Relaxed surfaces of CaP2As (P-1)

Miller indices refer to the conventional cell with roughly a = 5.8 Å, b = 5.7 Å, c = 5.8 Å, alpha = 69.0°, beta = 79.9°, gamma = 75.7°. A slab's termination, or an adsorbate's site, needn't be the most stable one. Unless it was free, the lattice is the bulk crystal's, which may come from another functional.

A (010) slab (6 As, 6 Ca and 12 P atoms), relaxed in r2SCAN:
24
Lattice="5.6923 0 0 -1.0084 5.7028 0 0 0 29.1938" pbc="T T F"
Ca 0.123 4.254 8.048
As 2.683 2.053 8.087
P 0.461 1.445 8.273
P 2.918 4.351 8.335
P -0.142 2.096 10.331
P 2.034 4.864 10.321
As 3.314 1.481 10.402
Ca 4.795 5 11.269
Ca 1.763 2.852 12.721
P 1.961 0.021 13.546
As 4.192 0.575 13.45
P 4.549 2.855 13.658
P 3.466 3.316 15.536
P 1.371 0.448 15.648
As 3.823 5.596 15.744
Ca 0.56 3.319 16.473
Ca 3.22 1.171 17.925
As 4.701 4.69 18.792
P 0.289 1.307 18.873
P 2.465 4.075 18.863
P 5.097 1.82 20.859
P 1.863 4.726 20.921
Ca 2.2 1.917 21.146
As -0.36 4.119 21.107

A (1-10) slab (8 As, 8 Ca and 16 P atoms), relaxed in r2SCAN:
32
Lattice="5.7912 0 0 2.9612 8.5382 0 0 0 27.4728" pbc="T T F"
P 2.038 4.009 7.657
As 4.283 3.481 7.759
P 4.941 7.122 7.867
Ca 7.781 7.102 8.594
Ca 1.76 1.388 8.832
P 4.59 1.722 9.307
As 4.993 5.319 9.275
P 7.2 4.511 9.701
P 3.855 8.159 11.05
P 3.691 2.449 11.199
As 6.085 7.475 11.265
Ca 3.377 5.445 11.954
Ca 6.49 2.772 12.06
As 3.843 0.739 12.774
P 6.207 5.741 12.797
P 0.265 0.081 13.121
P 2.684 3.748 14.351
As 4.898 3.09 14.698
P 5.495 6.626 14.676
Ca 2.25 1.057 15.412
Ca 2.533 6.922 15.519
As 5.617 4.892 16.207
P 5.049 1.38 16.274
P 2.056 4.209 16.422
P 4.502 7.857 17.771
P 4.15 2.107 18.166
As 6.708 7.049 18.198
Ca 1.189 2.442 18.641
Ca 3.92 5.265 18.879
P 6.76 5.245 19.606
As 4.457 0.348 19.714
P 3.872 8.359 19.816

A (01-1) slab (8 As, 8 Ca and 16 P atoms), relaxed in r2SCAN:
32
Lattice="5.6923 0 0 -2.455 9.1173 0 0 0 26.8082" pbc="T T F"
P -1.014 5.068 7.583
As 1.264 5.38 7.578
P 1.729 1.618 7.683
Ca 4.526 1.503 8.457
Ca -0.985 7.841 8.666
As 1.875 3.465 9.067
P 1.778 7.149 9.098
P 4.121 4.148 9.487
P 0.515 0.535 10.836
P 0.637 6.551 10.909
As 2.783 1.033 11.018
Ca 3.371 6.017 11.706
Ca 0.326 3.35 11.751
P 3.107 2.792 12.521
As 0.934 8.267 12.488
P 3.171 8.774 12.788
P -0.504 5.201 14.02
P 2.015 2.065 14.287
As 1.734 5.708 14.321
Ca 4.796 1.507 15.057
Ca -0.704 7.958 15.102
As 2.34 3.824 15.791
P 2.03 7.424 15.899
P -1.085 4.323 15.972
P 1.002 0.709 17.321
As 3.247 1.392 17.741
P 0.889 6.826 17.71
Ca 3.652 6.134 18.142
Ca 0.597 3.355 18.351
P 3.393 3.239 19.126
As 1.403 8.595 19.231
P -2.011 8.907 19.225
